Relaxed crystal structures

NiAs2S4 (Fd-3m), relaxed in r2SCAN+rVV10:
{"group": "Fd-3m", "origin": 2, "cell": {"a": 10.123}, "sites": [["Ni", "8a", 0.125, 0.125, 0.125], ["As", "16d", 0.5, 0.5, 0.5], ["S", "32e", 0.2488, 0.2488, 0.2488]]}

NiAs2S4 (Pnma), relaxed in r2SCAN+rVV10:
{"group": "Pnma", "cell": {"a": 10.921, "b": 3.518, "c": 13.994}, "sites": [["Ni", "4c", 0.3218, 0.25, 0.3362], ["As", "4c", 0.1475, 0.25, 0.0479], ["As", "4c", 0.0433, 0.75, 0.3722], ["S", "4c", 0.1986, 0.75, 0.2697], ["S", "4c", 0.4216, 0.25, 0.1853], ["S", "4c", 0.2236, 0.25, 0.491], ["S", "4c", 0.4496, 0.75, 0.4037]]}

NiAs2S4 (C2/m), relaxed in r2SCAN+rVV10:
{"group": "C2/m", "cell": {"a": 11.967, "b": 3.522, "c": 14.671, "beta": 114.11}, "sites": [["Ni", "2a", 0, 0, 0], ["Ni", "2c", 0, 0, 0.5], ["As", "4i", 0.7604, 0, 0.1213], ["As", "4i", 0.6362, 0, 0.3742], ["S", "4i", 0.6113, 0, 0.9633], ["S", "4i", 0.1615, 0, 0.1697], ["S", "4i", 0.65, 0, 0.5333], ["S", "4i", 0.9891, 0, 0.334]]}

NiAs2S4 (R-3m), relaxed in r2SCAN+rVV10:
{"group": "R-3m", "cell": {"a": 3.57, "c": 34.993}, "sites": [["Ni", "3a", 0, 0, 0], ["As", "6c", 0, 0, 0.4191], ["S", "6c", 0, 0, 0.124], ["S", "6c", 0, 0, 0.2972]]}

NiAs2S4 (P-1), relaxed in r2SCAN+rVV10:
{"group": "P-1", "cell": {"a": 11.798, "b": 4.398, "c": 6.181, "alpha": 102.41, "beta": 98.19, "gamma": 90.98}, "sites": [["Ni", "1a", 0, 0, 0], ["Ni", "1b", 0, 0, 0.5], ["As", "2i", 0.2769, 0.9572, 0.3849], ["As", "2i", 0.257, 0.3405, 0.9369], ["S", "2i", 0.1097, 0.2195, 0.3131], ["S", "2i", 0.1271, 0.9219, 0.7721], ["S", "2i", 0.3658, 0.3443, 0.6643], ["S", "2i", 0.3822, 0.0702, 0.1306]]}

AsS (C2/m), relaxed in r2SCAN+rVV10:
{"group": "C2/m", "cell": {"a": 12.888, "b": 3.338, "c": 4.605, "beta": 100.95}, "sites": [["As", "4i", 0.0848, 0, -0.09], ["S", "4i", 0.6533, 0, 0.228]]}

NiAs2S4 (Pbam), relaxed in r2SCAN+rVV10:
{"group": "Pbam", "cell": {"a": 8.129, "b": 10.753, "c": 3.496}, "sites": [["Ni", "2a", 0, 0, 0], ["As", "4h", 0.1741, 0.2779, 0.5], ["S", "4h", 0.179, 0.072, 0.5], ["S", "4g", 0.3673, 0.3028, 0]]}

NiAs2S4 (C2/m), relaxed in r2SCAN+rVV10:
{"group": "C2/m", "cell": {"a": 8.001, "b": 3.297, "c": 11.596, "beta": 102.55}, "sites": [["Ni", "2a", 0, 0, 0], ["As", "4i", 0.4927, 0, 0.2546], ["S", "4i", 0.6431, 0, 0.1025], ["S", "4i", 0.136, 0, 0.3705]]}

NiAs2S4 (P21/c), relaxed in r2SCAN+rVV10:
{"group": "P2_1/c", "cell": {"a": 11.819, "b": 4.306, "c": 6.106, "beta": 111.71}, "sites": [["Ni", "2a", 0, 0, 0], ["As", "4e", 0.259, 0.0408, 0.4913], ["S", "4e", 0.0967, 0.36, 0.2653], ["S", "4e", 0.3722, 0.3892, 0.7629]]}

NiAs2S4 (P21/c), relaxed in r2SCAN+rVV10:
{"group": "P2_1/c", "cell": {"a": 12.143, "b": 4.202, "c": 6.158, "beta": 112.01}, "sites": [["Ni", "2a", 0, 0, 0], ["As", "4e", 0.2619, 0.9638, 0.3917], ["S", "4e", 0.9047, 0.1262, 0.2355], ["S", "4e", 0.3779, 0.8505, 0.7709]]}

NiAs2S4 (P21/c), relaxed in r2SCAN+rVV10:
{"group": "P2_1/c", "cell": {"a": 9.997, "b": 5.52, "c": 5.57, "beta": 113.77}, "sites": [["Ni", "2a", 0, 0, 0], ["As", "4e", 0.2843, 0.0371, 0.2032], ["S", "4e", 0.9536, 0.119, 0.3464], ["S", "4e", 0.3532, 0.0863, 0.6337]]}

NiAs2S4 (P21/m), relaxed in r2SCAN+rVV10:
{"group": "P2_1/m", "cell": {"a": 8.651, "b": 3.455, "c": 9.778, "beta": 103.58}, "sites": [["Ni", "2e", 0.8535, 0.25, 0.0687], ["As", "2e", 0.5725, 0.75, 0.1895], ["As", "2e", 0.1438, 0.75, 0.3714], ["S", "2e", 0.6616, 0.75, 0.9887], ["S", "2e", 0.0411, 0.75, 0.136], ["S", "2e", 0.7553, 0.25, 0.281], ["S", "2e", 0.3257, 0.25, 0.3897]]}

NiAs2S4 (C2/m), relaxed in r2SCAN+rVV10:
{"group": "C2/m", "cell": {"a": 23.847, "b": 3.442, "c": 11.152, "beta": 111.67}, "sites": [["Ni", "2a", 0, 0, 0], ["Ni", "4i", 0.6466, 0, 0.0998], ["As", "4i", 0.2793, 0, 0.1723], ["As", "4i", 0.1653, 0, 0.4004], ["As", "4i", 0.4798, 0, 0.2835], ["S", "4i", 0.7451, 0, 0.2741], ["S", "4i", 0.1889, 0, 0.0062], ["S", "4i", 0.1035, 0, 0.1869], ["S", "4i", 0.4508, 0, 0.0658], ["S", "4i", 0.6261, 0, 0.4822], ["S", "4i", 0.9208, 0, 0.3103]]}

NiAs2S4 (Pnma), relaxed in r2SCAN+rVV10:
{"group": "Pnma", "cell": {"a": 19.163, "b": 3.449, "c": 8.729}, "sites": [["Ni", "4c", 0.0344, 0.25, 0.8357], ["As", "4c", 0.0941, 0.75, 0.5273], ["As", "4c", 0.1828, 0.75, 0.0609], ["S", "4c", 0.9946, 0.75, 0.6664], ["S", "4c", 0.0675, 0.75, 0.004], ["S", "4c", 0.1416, 0.25, 0.6808], ["S", "4c", 0.1844, 0.25, 0.2369]]}

NiAs2S4 (C2/m), relaxed in r2SCAN+rVV10:
{"group": "C2/m", "cell": {"a": 19.815, "b": 3.438, "c": 8.829, "beta": 103.91}, "sites": [["Ni", "4i", 0.2831, 0, 0.8532], ["As", "4i", 0.844, 0, 0.5823], ["As", "4i", 0.9315, 0, 0.1512], ["S", "4i", 0.7437, 0, 0.6621], ["S", "4i", 0.8165, 0, 0.0378], ["S", "4i", 0.3895, 0, 0.7622], ["S", "4i", 0.4337, 0, 0.3264]]}

NiAs2S4 (P21/m), relaxed in r2SCAN+rVV10:
{"group": "P2_1/m", "cell": {"a": 8.488, "b": 3.288, "c": 11.087, "beta": 104.54}, "sites": [["Ni", "2e", 0.188, 0.25, 0.4888], ["As", "2e", 0.5861, 0.25, 0.2754], ["As", "2e", 0.9239, 0.25, 0.8001], ["S", "2e", 0.1893, 0.25, 0.1076], ["S", "2e", 0.398, 0.25, 0.8621], ["S", "2e", 0.7293, 0.25, 0.6114], ["S", "2e", 0.8574, 0.25, 0.3904]]}
